Relaxed point defects in Al3BN4 (Cm)

Each is one defect in a periodic cell, named by the atoms that it adds and removes. Nearby atoms may have rearranged, and its site needn't be the most stable one. Unless it was free, the lattice is the bulk crystal's, which may come from another functional.

One interstitial Ag atom (AgAl36B12N48, charge -2, atomic moments summing to 0.5 μB), loosely relaxed in r2SCAN:
97
Lattice="4.7985 0 -9.1601 2.3992 8.9788 -4.58 10.8355 0 0.0011" pbc="T T T"
Al 7.315 8.961 -13.7
B 15.065 8.519 -13.328
N 15.102 7.053 -12.741
N 9.701 6.446 -12.381
N 6.786 5.996 -12.004
N 12.285 7.647 -11.983
N 6.971 8.883 -11.941
Al 16.613 7.531 -11.615
Al 11.325 6.177 -11.544
Al 13.828 4.657 -11.2
Al 13.935 7.7 -11.157
Al 8.384 6.074 -11.142
N 13.931 3.186 -10.065
N 13.897 6.157 -10.062
N 8.443 4.564 -10.011
N 8.474 1.581 -9.851
N 8.419 7.47 -9.869
N 11.135 3.171 -9.785
N 5.77 4.504 -9.687
N 11.164 6.135 -9.706
N 13.811 8.971 -9.699
N 5.801 1.532 -9.633
N 5.807 7.422 -9.644
Al 10.264 1.562 -9.154
Al 15.631 3.015 -9.172
B 12.612 3.659 -9.176
Al 10.172 4.621 -9.228
Al 15.554 5.966 -9.197
B 7.181 7.137 -9.074
Al 10.186 7.556 -9.119
Al 4.804 8.935 -9.085
B 7.212 4.503 -8.953
B 12.625 6.188 -8.984
B 7.258 1.675 -8.772
N 12.712 4.862 -8.233
Ag 12.728 2.009 -8.141
N 7.321 3.2 -8.004
N 7.282 5.982 -8.017
N 12.669 7.539 -7.922
N 7.315 0.652 -7.624
N 9.957 1.573 -7.365
N 4.446 2.901 -7.392
N 9.894 4.512 -7.444
N 4.366 5.91 -7.414
N 9.812 7.542 -7.348
N 4.426 8.951 -7.309
N 12.777 0.118 -7.249
Al 8.949 3.034 -6.971
Al 14.185 4.367 -7.002
Al 8.931 5.991 -7.006
Al 14.311 7.446 -6.977
Al 8.923 0.146 -6.915
Al 3.64 1.331 -6.733
Al 6.077 2.878 -6.563
Al 11.57 4.343 -6.635
Al 5.976 5.924 -6.569
Al 11.425 7.45 -6.475
Al 6.078 0.045 -6.406
Al 11.402 1.421 -6.258
N 11.528 5.867 -5.471
N 6.034 4.404 -5.416
N 6.059 7.407 -5.373
N 11.546 8.923 -5.274
N 6.019 1.498 -5.229
N 11.375 2.974 -5.249
N 8.742 5.927 -5.18
N 8.758 3 -5.078
N 3.437 7.403 -5.089
N 8.785 0.049 -5.021
N 3.47 4.44 -5.038
N 8.861 8.963 -4.989
N 3.408 1.452 -4.926
Al 13.171 2.973 -4.649
Al 7.765 4.487 -4.628
Al 13.225 5.916 -4.608
Al 7.843 7.461 -4.58
Al 7.803 1.52 -4.524
B 4.814 4.094 -4.539
B 4.817 7.141 -4.474
B 10.262 5.808 -4.433
B 10.189 3.025 -4.291
B 10.21 0.001 -4.192
B 4.818 1.482 -4.156
N 4.904 3.079 -3.406
N 10.289 4.44 -3.449
N 10.268 1.485 -3.256
N 4.891 0.374 -3.077
N 7.397 4.633 -2.868
N 2.029 2.986 -2.831
N 7.47 1.576 -2.741
Al 11.925 1.498 -2.354
Al 6.514 3.096 -2.444
Al 11.915 4.481 -2.413
Al 6.518 0.089 -2.288
Al 3.621 3.025 -1.937
Al 3.594 0.068 -1.806
Al 9.038 1.522 -1.832

One interstitial Ag atom (AgAl36B12N48, atomic moments summing to 0.6 μB), loosely relaxed in r2SCAN:
97
Lattice="4.7985 0 -9.1601 2.3992 8.9788 -4.58 10.8355 0 0.0011" pbc="T T T"
N 15.105 7.378 -12.618
N 9.794 8.463 -12.501
N 6.779 5.899 -12.073
N 12.297 7.471 -12.001
N 6.872 8.927 -11.976
Al 11.286 6.02 -11.614
Al 16.726 7.425 -11.632
Al 11.285 8.921 -11.535
Al 8.414 5.869 -11.273
Al 8.559 8.841 -11.318
Al 13.799 4.465 -11.19
Al 13.856 7.475 -11.114
N 8.476 7.276 -10.068
N 8.418 4.451 -10.046
N 13.845 5.945 -10.026
N 13.793 3.035 -9.945
N 13.899 8.898 -9.853
N 5.758 7.391 -9.756
N 8.325 1.591 -9.689
N 11.185 3.062 -9.706
N 5.73 4.472 -9.709
N 11.172 5.985 -9.723
N 5.763 1.576 -9.63
N 11.301 8.899 -9.638
Al 15.529 3.022 -9.163
Al 10.124 4.538 -9.247
Al 15.551 5.945 -9.245
Al 10.198 7.481 -9.213
Al 10.205 1.554 -9.102
B 12.564 3.371 -9.139
B 7.183 7.083 -9.114
Al 4.816 8.917 -9.138
B 7.104 1.971 -9.02
B 7.172 4.501 -8.978
B 12.605 5.999 -8.986
B 12.623 0.011 -8.785
B 12.652 8.788 -8.808
N 12.672 4.489 -8.065
N 7.268 5.881 -8.098
N 7.221 3.161 -8.048
N 12.695 7.286 -8.016
N 12.684 1.082 -7.661
N 9.782 4.524 -7.473
N 4.399 5.948 -7.47
N 4.359 2.931 -7.384
N 9.762 7.602 -7.426
N 4.5 8.91 -7.365
N 9.788 1.502 -7.337
Al 8.876 6.048 -7.058
Al 8.843 3.011 -7.011
Al 14.292 4.466 -7.022
Al 14.309 7.444 -7.003
Al 14.32 1.407 -6.902
Al 6.01 2.974 -6.578
Al 11.385 4.541 -6.627
Al 6.002 5.983 -6.627
Al 11.429 7.616 -6.6
Al 11.368 1.411 -6.409
N 6.663 1.434 -5.876
N 6.063 4.493 -5.484
N 11.413 6.066 -5.477
N 11.444 3.076 -5.417
N 6.119 7.425 -5.443
N 3.299 4.519 -5.181
N 8.811 6.062 -5.159
N 8.878 3.127 -5.124
N 3.356 7.476 -5.138
N 3.364 1.554 -4.948
Al 13.165 6.014 -4.681
Al 8.057 1.505 -4.648
Al 13.137 3.065 -4.607
Al 7.776 4.551 -4.647
B 10.201 6.346 -4.59
Al 7.8 7.527 -4.603
Ag 5.421 0.231 -4.484
B 10.224 3.4 -4.521
B 4.79 4.579 -4.428
B 4.853 7.345 -4.323
B 4.381 1.947 -3.842
N 4.824 3.316 -3.497
N 4.89 5.905 -3.549
N 10.319 4.161 -3.286
N 10.287 0.894 -3.081
N 7.496 1.586 -2.901
N 7.4 4.507 -2.884
N 2.024 2.888 -2.825
N 4.752 1.131 -2.603
Al 6.44 3.001 -2.483
Al 11.893 1.388 -2.396
Al 11.92 4.393 -2.399
Al 6.513 0.186 -2.261
Al 9.006 1.461 -1.889
Al 3.628 2.897 -1.913
Al 3.497 0.095 -1.663
N 9.021 0.021 -0.696
N 6.397 0.064 -0.426
Al 10.838 0.013 -0.026

One interstitial Ag atom (AgAl36B12N48, charge +2, atomic moments summing to 0.8 μB), relaxed in r2SCAN:
97
Lattice="4.7985 0 -9.1601 2.3992 8.9788 -4.58 10.8355 0 0.0011" pbc="T T T"
N 15.111 7.496 -12.505
N 9.616 8.453 -12.267
N 6.8 5.981 -11.946
N 12.273 7.397 -11.927
Al 11.295 5.919 -11.536
Al 16.728 7.512 -11.524
Al 11.271 8.844 -11.543
Al 13.816 4.433 -11.086
Al 8.391 5.964 -11.071
Al 13.861 7.448 -11.063
Al 8.339 8.941 -10.988
N 13.812 2.964 -9.859
N 8.513 4.482 -9.938
N 13.854 5.93 -9.926
N 8.384 7.423 -9.879
N 5.73 7.473 -9.671
N 11.053 8.847 -9.679
N 11.276 2.956 -9.621
N 5.76 4.519 -9.631
N 11.226 5.917 -9.646
Al 15.584 3.042 -9.177
Al 10.098 7.345 -9.155
B 12.367 8.507 -9.174
Al 15.593 0.002 -9.148
Al 10.375 1.422 -9.14
Al 10.235 4.416 -9.127
Al 15.599 6.009 -9.145
B 12.612 2.714 -8.962
B 12.622 5.657 -9.022
B 7.227 4.563 -8.811
B 7.251 7.272 -8.798
Ag 7.327 1.451 -8.61
N 7.308 5.941 -7.974
N 7.316 3.438 -7.774
N 12.729 5.003 -7.752
N 12.729 8.077 -7.806
N 7.162 8.507 -7.788
N 12.629 1.903 -7.732
N 4.375 0.093 -7.366
N 9.707 1.451 -7.414
N 4.418 3.098 -7.4
N 9.92 4.451 -7.36
N 4.456 6.145 -7.374
N 9.846 7.418 -7.383
Al 14.286 1.62 -6.956
Al 8.828 8.881 -6.951
Al 8.909 3.043 -6.904
Al 14.342 4.629 -6.926
Al 8.932 5.914 -6.934
Al 14.345 7.583 -6.876
Al 11.307 1.586 -6.472
Al 6.013 3.136 -6.534
Al 11.481 4.524 -6.456
Al 6.039 6.039 -6.496
Al 11.429 7.472 -6.51
Al 6.067 8.904 -6.309
N 11.232 0.01 -5.382
N 6.09 1.606 -5.363
N 6.021 4.571 -5.353
N 11.441 5.994 -5.317
N 11.423 8.911 -5.294
N 11.469 3.004 -5.243
N 6.02 7.438 -5.232
N 8.793 5.925 -5.063
N 3.518 1.669 -5.042
N 8.79 3.008 -5.044
N 3.346 4.529 -5.048
N 3.345 7.489 -5.041
N 8.866 8.825 -5.033
B 4.895 2.057 -4.552
Al 7.754 4.468 -4.577
Al 13.18 6.007 -4.559
Al 7.852 1.494 -4.528
Al 2.377 3.046 -4.504
Al 7.797 7.389 -4.53
B 10.221 8.522 -4.472
B 4.813 4.584 -4.32
B 10.22 5.885 -4.335
Al 3.269 0.064 -4.216
B 10.182 3.155 -4.2
B 4.783 7.33 -4.175
Al 11.334 0.746 -3.693
N 4.933 3.128 -3.467
N 10.301 4.596 -3.365
N 4.862 5.885 -3.361
N 10.175 2 -3.198
N 7.385 1.399 -2.778
N 7.432 4.426 -2.799
N 2.016 0.314 -2.71
N 2.019 2.884 -2.657
Al 6.508 2.935 -2.361
Al 11.912 4.488 -2.318
B 1.553 1.674 -1.969
Al 8.998 1.479 -1.853
Al 3.736 3.023 -1.939
N 4.191 1.493 -1.136
N 0.744 1.525 -0.783
